Relaxed structures: InMg on amorphous ZrO2

The learned potential PET-MAD made the oxide and the electrode by melting and quenching. DFT then relaxed the atoms toward forces of 0.1 eV/Å.

A periodic stack of oxide and electrode (In25Mg24O84Zr42), relaxed in r2SCAN:
175
Lattice="10.5 0 0 0 10.5 0 0 0 26.272" pbc="T T T"
Zr 3.319 2.489 0.027
O 6.553 5.236 0.004
Zr 1.002 5.891 0.28
Zr 9.316 9.222 0.677
Zr 9.977 2.224 0.793
O 8.02 7.475 0.826
Zr 6.695 0.933 0.943
O 0.406 4.11 1.038
O 3.324 0.203 1.143
O 5.153 2.585 1.139
O 0.195 0.256 1.237
O 0.169 7.632 1.234
O 4.92 7.951 1.331
O 7.899 2.69 1.384
O 7.576 9.718 1.742
Zr 6.6 4.263 1.817
O 4.716 5.408 1.82
O 2.551 2.632 1.956
O 2.007 5.862 2.193
Zr 6.863 7.815 2.413
O 2.508 8.524 2.472
Zr 1.827 10.43 2.495
O 7.474 5.784 2.838
O 5.797 0.806 2.865
O 10.31 2.394 2.901
Zr 3.805 6.949 2.892
Zr 1.196 3.966 3.074
Zr 4.256 2.309 3.184
Zr 0.786 7.383 3.265
O 10.301 5.522 3.476
O 0.37 9.415 3.65
O 5.797 3.645 3.651
O 8.241 8.001 3.924
O 8.53 0.502 4.027
O 2.882 0.819 3.994
O 5.434 7.373 3.987
O 3.009 3.816 4.167
Zr 8.632 5.975 4.578
O 2.426 6.983 4.551
Zr 6.592 0.443 4.733
Zr 9.402 2.235 4.83
O 8.276 3.978 4.866
O 0.638 3.419 5.116
O 4.985 1.837 5.23
O 10.364 7.397 5.236
Zr 9.435 9.34 5.178
O 5.023 9.63 5.275
Zr 6.227 3.62 5.735
O 7.475 1.874 5.943
Zr 3.554 0.349 5.952
O 6.982 6.034 6.029
O 7.495 9.503 6.007
Zr 2.452 3.709 6.122
O 9.944 0.71 6.189
Zr 5.802 7.879 6.16
Zr 1.938 7.471 6.448
O 4.445 4.281 6.526
O 2.108 9.53 6.465
O 2.391 1.834 6.827
O 4.019 7.287 6.876
O 1.959 5.441 7.201
Mg 0.958 0.497 7.454
Mg 8.177 0.486 7.463
Mg 4.037 5.598 7.993
Mg 7.781 5.725 7.997
In 9.919 8.31 8.347
Mg 0.397 5.468 8.616
In 6.584 2.728 8.832
Mg 5.092 0.168 9.027
In 6.952 8.366 9.048
In 9.572 2.901 9.39
In 0.214 0.248 10.234
In 4.885 4.307 10.532
Mg 7.83 0.505 10.616
Mg 1.073 8.014 10.747
In 2.273 5.405 11.016
Mg 8.575 7.181 11.179
In 2.973 10.204 11.234
Mg 1.732 2.521 11.316
In 9.969 4.71 11.619
Mg 5.83 9.037 11.724
Mg 5.091 1.539 11.995
In 7.455 3.303 12.069
In 6.064 6.076 12.403
In 3.389 7.577 12.637
In 9.808 9.432 12.83
Mg 3.669 4.051 13.262
Mg 0.377 6.775 13.49
Mg 7.44 0.558 13.632
In 2.618 1.198 13.954
Mg 0.601 3.494 14.029
In 7.388 8.051 14.057
Mg 8.458 5.168 14.274
Mg 4.76 9.524 14.565
In 10.344 0.81 15.011
Mg 1.702 9.073 15.036
Mg 5.256 1.991 15.148
In 5.757 4.76 15.115
In 2.705 6.222 15.175
In 8.231 2.558 15.737
In 2.723 3.306 16.111
In 9.405 7.54 16.107
In 0.088 4.754 16.628
In 6.489 7.123 16.814
In 3.826 8.361 17.301
Mg 4.2 5.439 17.549
In 10.455 9.954 17.515
Mg 7.7 4.568 17.718
Mg 1.26 7.349 17.781
Mg 6.789 1.423 18.356
O 6.58 3.281 19.108
O 4.557 5.284 19.496
O 8.354 5.194 19.635
O 5.54 0.314 19.685
O 0.947 7.238 19.837
O 3.435 2.106 19.968
Zr 6.527 6.381 19.993
O 8.005 1.294 20.066
O 1.835 4.809 20.148
Zr 10.393 5.474 20.145
O 7.086 8.223 20.186
O 10.241 3.33 20.409
Zr 4.939 3.393 20.381
Zr 3.086 6.575 20.472
Zr 0.705 9.341 20.457
O 1.427 0.691 20.733
Zr 8.191 3.193 20.658
O 2.829 8.839 20.698
Zr 3.743 0.123 20.76
Zr 7.114 10.124 20.871
Zr 1.732 2.847 21.017
O 9.25 9.448 21.075
O 4.984 7.003 21.301
O 6.505 4.613 21.423
O 3.535 3.984 21.781
O 5.733 2.273 22.036
O 9.97 5.643 22.052
O 5.353 9.86 22.157
O 2.715 6.489 22.501
O 3.217 0.959 22.587
O 0.652 8.578 22.647
O 8.534 3.061 22.673
O 7.681 0.11 22.929
O 1.283 3.27 23.007
Zr 5.435 7.824 23.08
Zr 9.199 9.136 23.086
O 7.5 7.836 23.212
Zr 6.187 3.986 23.403
Zr 2.913 4.58 23.607
O 10.195 0.431 23.689
Zr 5.124 1.019 23.681
Zr 9.833 4.639 23.807
O 7.774 5.155 23.923
O 4.865 5.565 23.888
Zr 1.979 7.758 23.928
O 3.824 8.717 23.918
Zr 1.68 0.774 24.109
Zr 8.537 1.595 24.138
O 4.276 3.031 24.241
O 1.259 5.729 24.408
O 6.631 2.232 24.568
O 3.601 0.793 25.043
O 9.576 3.03 25.132
O 9.201 8.54 25.082
O 1.76 9.527 25.091
Zr 7.798 6.806 25.194
O 5.774 7.547 25.166
O 9.632 5.844 25.498
O 1.413 1.978 25.695
O 5.723 10.394 25.74
O 3.065 4.561 25.88
O 2.86 7.254 25.91
O 8.576 0.702 26.105
Zr 4.651 6.063 26.128
Zr 3.89 9.322 26.064

A periodic stack of oxide and electrode (In25Mg24O84Zr42), relaxed in r2SCAN:
175
Lattice="10.5 0 0 0 10.5 0 0 0 26.3153" pbc="T T T"
Zr 7.201 1.192 0.028
O 8.675 7.42 0.072
O 8.271 9.954 0.239
Zr 2.159 3.531 0.43
Zr 9.625 3.331 0.634
O 2.947 1.578 0.757
O 0.662 4.992 1.072
O 3.387 7.003 1.247
O 8.494 4.849 1.445
O 0.57 7.558 1.437
O 5.886 1.641 1.614
O 8.355 1.962 1.607
Zr 9.406 8.909 1.564
Zr 2.412 8.893 1.693
O 0.599 2.487 1.757
O 6.048 5.53 1.855
O 0.748 10.06 1.875
O 3.53 3.834 2.105
O 3.956 10.171 2.347
Zr 4.042 1.853 2.556
Zr 4.203 5.769 2.663
O 8.407 7.611 2.773
Zr 0.512 6.069 2.905
Zr 0.319 1.072 3.221
Zr 7.603 5.404 3.196
O 9.046 10.202 3.173
Zr 7.352 1.479 3.37
O 2.659 8.369 3.619
O 6.563 9.98 3.611
O 2.326 1.468 3.739
O 6.927 3.608 3.78
O 2.204 5.621 3.786
O 5.076 7.34 3.796
O 9.27 2.18 4.012
O 9.607 5.141 3.981
Zr 4.665 9.333 4.123
O 5.243 1.611 4.188
O 0.132 7.57 4.417
O 4.622 4.908 4.608
Zr 7.935 8.771 4.552
O 7.528 6.507 4.953
O 0.492 0.638 5.443
Zr 5.689 3.275 5.491
Zr 1.919 7.873 5.486
O 3.37 9.954 5.565
O 1.124 3.236 5.704
Zr 2.434 1.247 5.834
Zr 2.579 4.66 5.772
Zr 5.475 6.558 5.8
O 6.135 8.549 5.821
O 8.37 10.337 5.804
Zr 9.618 2.696 5.927
Zr 9.585 6.231 5.875
O 7.364 2.293 5.968
O 3.707 2.876 6.045
O 3.486 6.752 6.113
O 1.04 6.031 6.269
O 8.926 8.046 6.567
O 9.009 4.482 6.69
O 6.1 4.86 6.747
O 1.196 8.86 7.065
Zr 9.928 9.948 7.069
Mg 7.461 0.988 7.406
O 9.498 1.536 7.55
Mg 7.13 8.544 7.611
Mg 7.545 4.547 8.082
In 2.623 4.218 8.883
Mg 2.129 8.88 8.851
In 5.034 0.012 9.052
In 2.346 1.326 9.082
In 4.687 7.585 9.44
Mg 9.729 2.057 9.466
In 10.357 4.888 9.759
In 6.824 2.421 9.915
Mg 8.153 9.852 9.864
In 7.52 6.801 10.131
Mg 5.268 4.817 10.367
In 10.374 7.637 10.368
In 0.425 10.412 10.802
In 2.499 6.286 10.991
Mg 4.559 1.783 11.369
Mg 1.645 3.099 11.471
In 5.922 9.1 11.764
Mg 2.989 9.532 11.874
In 9.088 3.411 12.054
Mg 7.789 0.875 12.26
Mg 8.681 8.473 12.556
Mg 10.312 5.874 12.718
In 7.048 5.562 12.791
Mg 4.043 4.641 13.18
In 0.248 1.173 13.432
In 3.121 1.812 13.792
In 6.424 2.817 13.874
In 2.205 7.112 13.857
Mg 5.615 10.456 14.514
In 1.367 4.282 14.742
In 6.74 7.662 14.757
In 8.68 10.292 14.862
Mg 9.232 3.071 15.111
In 2.725 9.69 15.147
Mg 9.792 7.54 15.207
In 4.196 5.878 15.747
Mg 4.401 2.991 16.042
Mg 1.49 1.724 16.294
In 7.26 1.653 16.671
Mg 1.908 7.387 16.846
In 4.922 8.487 16.941
In 0.153 9.734 17.067
Mg 7.702 9.184 17.377
Mg 2.301 4.314 17.874
Mg 5.316 1.585 18.645
Mg 9.196 1.671 18.99
O 0.878 5.051 19.045
O 7.907 8.9 19.351
O 3.434 4.759 19.494
O 4.562 10.484 19.476
O 5.775 3.002 19.94
Zr 9.908 8.832 19.863
Zr 2.642 6.581 20.009
O 8.877 3.373 20.092
O 1.563 8.597 20.197
Zr 6.056 9.158 20.184
O 9.642 0.307 20.468
O 9.451 6.811 20.509
O 4.254 7.782 20.472
Zr 10.277 4.914 20.603
Zr 2.994 10.045 20.724
O 2.828 1.723 21.022
Zr 4.143 3.692 20.993
O 6.935 0.232 21.343
Zr 7.196 3.519 21.321
O 1.361 6.043 21.431
O 6.73 7.685 21.608
O 5.683 4.918 21.898
O 4.582 9.723 21.952
Zr 8.864 0.385 22.344
O 8.618 4.901 22.311
O 9.585 8.851 22.332
O 5.493 2.445 22.435
Zr 8.502 6.966 22.449
Zr 4.874 7.089 22.423
O 1.737 10.252 22.39
O 0.628 3.757 22.46
O 8.115 2.329 22.685
Zr 1.886 1.822 22.827
O 3.16 3.651 22.872
Zr 5.696 0.521 23.011
Zr 2.167 5.485 23.225
O 10.393 1.38 23.291
O 2.766 7.611 23.268
Zr 0.963 8.565 23.375
O 0.081 6.618 23.592
Zr 9.557 3.395 23.801
O 7.442 10.217 23.869
O 3.433 1.012 23.962
O 4.329 5.782 24.01
Zr 5.026 3.697 24.141
O 5.182 8.385 24.107
O 7.569 6.96 24.178
O 5.691 1.719 24.93
O 6.626 4.351 25.066
O 0.492 8.589 25.231
O 0.732 3.161 25.318
O 9.308 4.925 25.325
O 2.084 6.048 25.319
Zr 7.034 8.651 25.302
O 8.654 2.334 25.409
Zr 3.917 7.307 25.441
O 3.697 3.641 25.561
Zr 4.039 0.526 25.795
Zr 0.123 6.551 25.754
O 3.141 9.188 26.047
O 5.784 10.055 26.147
Zr 7.331 5.736 26.23
O 5.85 7.175 26.219

A periodic stack of oxide and electrode (In25Mg24O84Zr42), relaxed in r2SCAN:
175
Lattice="10.5 0 0 0 10.5 0 0 0 25.9429" pbc="T T T"
Zr 3.863 4.129 0.208
O 5.608 5.405 0.194
O 3.069 2.095 0.298
Zr 7.713 2.437 0.394
O 9.644 3.34 0.514
O 0.637 0.631 0.797
O 1.514 8.28 0.761
O 6.088 9.957 1.039
O 2.915 5.741 1.125
O 7.869 6.279 1.218
O 9.149 8.897 1.341
O 8.336 0.797 1.441
O 3.512 10.327 1.494
Zr 5.806 6.607 1.817
O 0.238 5.84 1.889
O 1.415 3.256 1.99
O 7.545 3.397 2.215
O 4.432 8.048 2.278
O 3.994 3.695 2.366
Zr 2.908 1.608 2.451
Zr 9.696 3.934 2.543
Zr 9.925 0.093 2.565
Zr 9.163 7.254 2.623
Zr 2.347 8.773 2.588
O 5.002 1.362 2.928
Zr 2.197 5.03 3.03
O 6.978 7.942 2.953
Zr 5.437 9.712 2.963
O 1.528 0.167 3.144
Zr 5.833 3.159 3.311
O 9.969 2.085 3.398
O 0.213 8.554 3.383
O 5.84 5.584 3.458
O 8.705 5.381 3.633
O 2.404 6.992 3.685
O 3.717 9.81 4.087
O 0.478 4.424 4.266
O 9.004 10.216 4.391
O 2.526 2.156 4.554
O 7.115 1.89 4.782
Zr 6.609 7.025 4.851
O 8.779 7.46 4.916
O 2.949 4.922 4.986
O 6.303 9.336 4.952
O 5.288 3.587 5.131
Zr 0.383 2.483 5.286
Zr 10.353 8.908 5.512
Zr 2.706 0.24 5.559
Zr 9.491 5.51 5.581
Zr 7.568 0.107 5.776
O 0.656 0.517 5.815
Zr 2.835 6.855 5.757
O 1.978 8.806 5.811
O 9.155 3.429 5.941
O 4.866 6.967 5.877
O 7.25 5.455 6.109
O 0.53 6.772 6.137
Zr 7.016 3.261 6.314
Zr 3.527 3.438 6.325
O 3.91 1.338 6.749
O 1.517 3.148 6.863
O 8.893 9.457 6.896
O 7.129 1.497 7.443
Mg 5.58 5.716 7.549
O 5.312 3.622 7.565
Mg 0.493 6.658 8.188
Mg 5.191 1.677 8.283
Mg 8.43 8.716 8.697
Mg 0.964 3.49 8.762
In 3.064 5.742 8.998
Mg 8.74 5.287 9.088
In 5.38 8.28 9.153
Mg 8.163 2.109 9.328
In 2.331 8.672 9.436
In 2.817 0.974 10.169
In 6.604 4.536 10.806
Mg 10.139 7.471 11
In 5.636 1.681 11.192
In 8.274 10.427 11.196
In 2.905 3.7 11.332
In 10.337 4.497 11.398
Mg 0.379 1.579 11.539
In 7.284 7.558 11.49
Mg 4.306 6.419 11.642
In 4.732 9.367 11.864
In 1.515 9.329 12.225
Mg 8.337 2.642 12.563
Mg 3.328 1.159 13.403
Mg 5.432 3.853 13.372
In 8.236 5.494 13.455
Mg 9.102 9.241 13.655
Mg 0.582 6.764 13.805
Mg 6.537 0.641 13.888
Mg 0.758 3.644 14.095
In 3.301 5.628 14.319
In 6.301 8.16 14.358
Mg 3.016 8.608 14.504
In 0.717 0.632 14.753
In 8.719 2.083 15.483
In 3.827 3.089 15.753
In 4.657 10.461 15.912
In 6.618 4.832 16.021
In 9.64 5.482 16.104
In 10.231 8.551 16.168
In 4.707 7.174 16.522
Mg 1.784 6.533 16.708
Mg 7.587 9.759 16.731
In 1.087 3.024 16.916
Mg 6.193 2.013 17.084
Mg 2.153 9.999 17.17
In 9.957 0.85 18.003
Mg 8.988 3.845 18.299
Mg 6.649 7.187 18.623
O 1.938 6.441 18.671
O 6.977 9.254 18.749
O 5.631 1.547 19.007
O 2.86 9.737 19.053
Zr 4.977 10.026 19.051
O 4.715 4.714 19.255
O 7.647 3.768 19.7
Zr 3.699 6.338 19.683
O 10.07 4.708 19.925
O 10.306 8.369 19.865
O 5.113 7.818 19.951
Zr 8.667 9.553 19.981
Zr 5.752 3.264 20.098
Zr 0.606 6.515 20.222
O 7.466 6.44 20.301
Zr 1.344 9.806 20.365
O 1.766 1.457 20.509
Zr 0.809 3.228 20.855
O 2.023 4.98 20.921
O 4.603 0.207 21.081
O 2.147 7.72 21.117
Zr 8.405 4.883 21.334
O 9.769 10.449 21.525
O 7.297 8.988 21.646
O 4.407 2.992 21.699
O 4.444 5.954 21.713
Zr 6.164 7.132 21.756
O 9.672 2.982 22.035
O 6.675 3.986 21.981
O 9.949 6.402 21.963
Zr 3.124 1.369 22.115
O 2.092 10.04 22.288
O 7.204 1.336 22.514
O 1.968 3.029 22.596
Zr 5.94 10.223 22.585
Zr 3.172 4.714 22.737
O 4.853 8.405 22.814
O 7.603 6.218 22.998
Zr 9.321 1.142 23.066
Zr 2.86 8.213 23.056
Zr 6.01 2.86 23.515
O 4.565 1.197 23.627
Zr 9.393 7.552 23.614
O 2.751 6.324 23.947
O 0.616 1.315 24.239
O 4.445 4.022 24.167
O 0.959 7.969 24.16
O 9.568 9.609 24.274
O 6.151 10.01 24.575
O 7.479 3.797 24.658
O 3.01 9.698 24.715
O 8.267 1.145 24.865
O 7.739 7.868 24.942
O 9.818 6.076 25.016
Zr 7.689 5.779 25.224
Zr 1.014 9.842 25.191
O 1.873 4.291 25.254
Zr 4.608 0.358 25.695
Zr 1.288 6.377 25.708
Zr 7.884 9.76 25.808
O 5.7 2.215 25.854
Zr 0.946 2.571 25.865

A periodic stack of oxide and electrode (In25Mg24O84Zr42), relaxed in r2SCAN:
175
Lattice="10.5 0 0 0 10.5 0 0 0 26.7223" pbc="T T T"
Zr 7.11 8.574 0.101
Zr 3.434 9.218 0.082
O 5.945 3.819 0.174
Zr 7.683 5.175 0.186
O 2.357 5.577 0.244
O 8.516 3.091 0.274
O 7.894 10.435 0.327
Zr 6.868 1.827 0.437
Zr 4.395 5.572 0.59
O 10.418 1.285 1.081
O 0.517 3.758 1.152
O 8.392 7.184 1.186
O 3.893 7.596 1.349
O 10.382 9.043 1.37
O 2.615 10.26 1.514
O 5.349 1.359 1.813
O 3.558 4.034 1.935
O 0.449 6.604 1.908
O 6.151 8.924 2.018
O 8.172 4.608 2.2
Zr 1.664 4.996 2.189
O 5.673 5.946 2.231
Zr 9.447 2.901 2.284
Zr 0.929 0.068 2.448
O 7.772 1.717 2.365
Zr 4.077 2.368 3.047
Zr 9.558 7.779 3.008
Zr 6.78 0.082 3.161
Zr 4.866 7.709 3.173
O 2.283 1.478 3.447
O 8.586 9.566 3.383
Zr 6.866 5.1 3.64
O 2.941 6.298 3.644
O 10.204 1.455 3.674
O 0.171 4.077 3.675
O 5.479 3.614 4.1
O 0.569 9.202 4.062
O 8.118 6.695 4.184
O 5.165 1.015 4.41
O 3.558 8.809 4.456
O 6.122 8.966 4.531
O 2.875 3.586 4.702
O 0.137 6.685 4.683
Zr 1.083 2.578 4.836
O 5.554 6.361 4.88
Zr 1.996 7.538 4.934
O 7.682 0.929 5.024
O 7.966 3.914 4.996
Zr 9.48 10.48 5.169
Zr 4.023 5.029 5.513
Zr 9.53 5.165 5.542
Zr 6.434 2.443 5.704
Zr 4.775 9.978 5.828
Zr 7.247 7.739 5.973
O 0.37 1.137 6.139
O 8.786 8.899 6.149
O 0.251 3.837 6.329
O 2.803 6.38 6.311
O 5.094 3.848 6.726
O 8.243 6.118 6.863
O 5.38 1.105 6.995
O 5.978 8.903 7.081
Mg 0.093 2.337 7.717
Mg 4.969 2.743 8.392
Mg 6.268 10.415 8.437
Mg 7.83 5.289 8.642
In 2.823 10.159 8.595
In 7.939 2.393 8.651
In 2.292 2.56 9.595
In 10.153 4.118 10.106
In 4.7 8.646 10.362
In 6.057 6.108 10.715
Mg 1.87 8.046 10.765
Mg 4.623 1.098 11.02
Mg 9.401 1.318 10.99
In 7.353 9.786 11.064
Mg 6.913 3.114 11.206
In 4.175 3.947 11.446
In 1.563 0.283 11.555
In 8.812 6.28 11.594
Mg 1.384 3.31 12.299
Mg 9.833 8.918 12.388
Mg 4.049 6.887 12.526
In 1.327 6.205 12.934
In 4.704 9.841 13.327
In 8.973 3.455 13.357
Mg 7.012 8.033 13.383
Mg 7.511 0.716 13.545
Mg 6.528 5.144 13.713
Mg 10.437 1.057 13.81
In 2.909 1.545 14.089
Mg 1.821 8.845 14.219
In 3.676 4.68 14.408
Mg 9.405 6.383 14.358
In 5.693 2.558 14.748
Mg 0.837 4.098 15.134
In 4.594 7.46 15.25
Mg 9.181 9.35 15.486
In 6.199 10.157 16.086
In 7.267 6.861 16.231
In 1.185 0.609 16.297
In 8.635 4.182 16.367
In 0.525 6.926 16.579
In 3.052 3.163 16.822
In 2.884 8.711 17.098
Mg 0.114 2.712 18.02
Mg 0.182 9.419 18.237
In 8.014 8.792 18.251
Mg 3.214 0.797 18.414
Mg 9.184 6.025 18.841
Mg 5.229 8.646 18.829
O 0.299 2.627 20.008
O 7.168 1.939 20.109
O 7.65 5.468 20.126
O 0.592 9.7 20.139
O 5.105 7.183 20.198
O 2.877 1.074 20.356
O 5.365 9.991 20.447
O 10.483 5.993 20.467
Zr 7.306 0.039 20.724
O 5.032 4.111 20.832
Zr 7.048 3.657 20.983
O 2.495 4.579 20.96
Zr 7.011 7.049 21.079
Zr 0.445 7.902 21.056
Zr 0.651 0.948 21.177
O 2.481 7.862 21.183
Zr 0.458 4.22 21.366
Zr 3.865 6.089 21.366
O 8.245 8.701 21.443
Zr 3.587 2.814 21.478
Zr 3.599 9.832 21.461
O 9.225 0.91 21.772
O 8.907 3.936 22.034
O 1.582 2.414 22.366
O 5.645 6.213 22.507
O 1.849 10.252 22.641
O 4.179 1.026 22.656
O 6.94 0.01 22.838
O 6.579 2.913 22.837
O 8.223 6.703 22.97
O 0.089 8.309 22.981
O 4.407 8.836 23.107
O 0.609 4.955 23.238
O 3.772 3.605 23.323
O 3.144 6.5 23.261
Zr 8.299 1.696 23.506
Zr 8.482 8.799 23.508
Zr 9.073 5.102 23.873
Zr 2.074 8.466 24.033
Zr 2.507 1.597 24.21
Zr 5.301 0.028 24.313
O 9.15 0.015 24.33
Zr 5.174 7.052 24.34
O 9.448 3.066 24.413
Zr 5.516 3.453 24.571
O 6.638 8.567 24.576
Zr 2.277 5.21 24.702
O 7.235 4.738 24.813
O 1.046 6.782 24.936
O 3.2 10.167 24.879
O 6.806 1.618 25.052
O 4.369 1.842 25.169
O 1.839 3.33 25.216
O 4.399 5.16 25.223
O 0.932 1.006 25.325
O 3.58 7.649 25.41
O 9.01 8.328 25.661
O 9.473 5.517 25.943
O 1.28 8.941 25.966
Zr 0.011 2.693 26.109
O 5.326 9.807 26.309
Zr 9.973 10.296 26.262
O 6.13 6.678 26.373
Zr 0.03 7.292 26.662

A periodic stack of oxide and electrode (In25Mg24O84Zr42), relaxed in r2SCAN:
175
Lattice="10.5 0 0 0 10.5 0 0 0 26.3556" pbc="T T T"
Zr 2.007 2.704 0.137
Zr 1.998 8.137 0.145
Zr 9.649 0.309 0.277
O 0.398 9.263 0.365
Zr 7.582 3.078 0.536
O 3.105 4.308 0.597
Zr 9.671 5.95 0.606
O 5.975 10.185 0.817
O 3.585 1.576 1.025
O 0.968 6.655 1.168
O 3.563 6.68 1.216
O 3.147 9.348 1.232
O 0.699 3.963 1.276
O 0.896 1.342 1.389
O 6.138 7.515 1.447
O 8.487 4.624 1.566
O 6.203 2.141 1.72
O 5.763 4.704 1.69
O 8.739 1.754 1.837
O 8.602 9.741 1.843
O 8.934 7.083 2.099
Zr 2.206 5.253 2.24
Zr 2.618 0.599 2.483
Zr 6.977 0.319 2.561
Zr 4.309 8.023 2.625
Zr 7.164 6.105 2.686
Zr 10.333 2.705 2.868
O 3.412 3.927 3.219
Zr 5.462 3.308 3.291
Zr 9.314 8.588 3.491
O 5.633 9.456 3.562
O 0.484 4.515 3.693
O 2.789 6.866 3.73
O 3.091 9.514 3.682
O 4.017 1.46 3.816
O 5.403 6.746 3.828
O 1.488 1.856 3.868
O 7.085 4.471 4.015
O 6.622 1.669 4.13
O 0.395 9.787 4.137
O 7.883 7.282 4.309
O 8.022 9.853 4.43
O 9.432 1.922 4.61
O 0.137 7.311 4.623
Zr 1.866 8.434 4.995
Zr 2.986 2.966 5.189
Zr 6.381 8.257 5.241
O 4.878 4.115 5.311
Zr 4.251 10.492 5.354
Zr 0.377 5.521 5.473
Zr 0.465 0.903 5.649
O 2.361 4.829 5.624
Zr 4.013 6.123 5.555
O 4.191 8.29 5.631
Zr 7.731 1.06 5.734
O 2.2 10.216 6.014
Zr 7.032 4.631 6.115
O 6.133 10.159 6.187
O 9.037 5.067 6.278
O 6.07 6.438 6.276
O 4.09 1.697 6.417
O 1.371 2.505 6.459
O 6.958 2.647 6.737
O 9.411 0.499 6.893
Mg 5.315 2.204 7.895
In 1.753 6.673 8
Mg 9.46 5.564 8.244
Mg 1.483 3.348 8.283
Mg 9.355 0.19 8.884
In 4.005 5.001 8.875
In 6.859 4.953 9.369
In 8.3 7.945 9.547
In 6.364 10.236 9.815
In 9.513 3.293 10.159
In 1.238 1.185 10.33
Mg 3.7 2.609 10.728
Mg 3.42 9.888 10.667
In 2.237 7.188 10.811
In 5.341 7.429 10.845
In 0.113 9.171 11.323
In 1.551 4.445 11.482
Mg 9.71 6.178 11.504
In 7.909 1.204 11.907
In 7.039 5.188 12.218
Mg 7.834 8.52 12.414
Mg 4.039 5.317 12.575
Mg 0.069 2.174 12.728
In 5.518 2.75 12.917
In 5.403 10.3 12.99
In 2.48 0.725 13.33
Mg 3.064 8.378 13.297
In 0.438 7.327 13.927
In 9.655 10.206 14.104
In 5.578 7.323 14.17
Mg 8.228 2.954 14.403
In 0.363 4.469 14.4
Mg 8.34 6.236 14.455
Mg 3.12 3.189 14.719
Mg 5.825 4.58 15.324
Mg 7.094 9.581 15.421
Mg 2.903 6.216 15.497
Mg 0.537 1.712 15.59
In 5.551 1.562 15.794
Mg 1.526 9.304 15.786
In 9.448 8.117 16.505
In 4.314 8.967 16.46
Mg 9.127 4.856 16.866
In 6.631 6.907 17.177
In 1.485 3.956 17.351
Mg 2.954 1.12 17.49
Mg 4.347 4.764 18.016
Mg 1.192 6.896 18.341
Mg 6.065 10.297 18.527
O 2.519 0.641 19.455
O 2.613 7.486 19.763
O 6.845 1.068 19.884
O 10.405 6.627 19.871
O 4.621 5.004 20.049
O 8.219 4.149 20.299
Zr 1.78 2.336 20.372
O 10.245 2.549 20.359
O 1.735 4.462 20.371
O 6.87 6.874 20.441
Zr 2.99 9.376 20.394
O 5.138 9.664 20.353
Zr 8.24 2.118 20.787
Zr 10.155 4.818 20.775
Zr 6.456 5.034 20.899
Zr 3.051 5.905 21.071
O 1.102 9.472 21.262
O 3.616 2.344 21.374
Zr 10.16 7.946 21.415
O 8.46 9.029 21.356
Zr 5.278 1.002 21.564
Zr 6.446 8.399 21.59
O 6.472 2.823 21.763
O 4.458 7.426 22.086
O 9.187 6.258 22.236
O 1.437 6.772 22.239
O 3.413 10.019 22.332
O 1.395 1.714 22.536
O 8.887 1.325 22.558
O 0.211 4.157 22.589
O 6.575 10.335 22.55
O 2.991 4.747 22.792
O 6.4 5.298 22.878
O 10.223 8.858 23.328
Zr 1.38 10.226 23.253
Zr 3.111 2.751 23.39
Zr 8.5 9.936 23.428
O 4.925 1.714 23.528
O 7.263 7.997 23.541
O 8.345 3.775 23.679
Zr 1.318 5.527 23.817
Zr 10.013 2.621 23.872
Zr 6.3 3.355 23.881
Zr 8.101 6.007 24.01
Zr 3.984 8.066 23.958
O 10.447 0.603 24.553
O 2.337 9.099 24.639
O 1.418 3.491 24.684
O 4.471 3.908 24.773
O 10.079 5.658 24.933
O 5.088 9.544 24.877
O 2.877 1.392 24.994
O 2.65 6.662 24.952
O 5.266 7.039 25.22
O 6.543 1.965 25.436
O 8.137 9.914 25.433
O 6.839 4.655 25.548
Zr 4.851 0.858 25.758
O 9.293 2.42 25.837
O 8.166 7.01 25.864
Zr 6.651 8.483 26.031
Zr 4.806 5.323 26.273
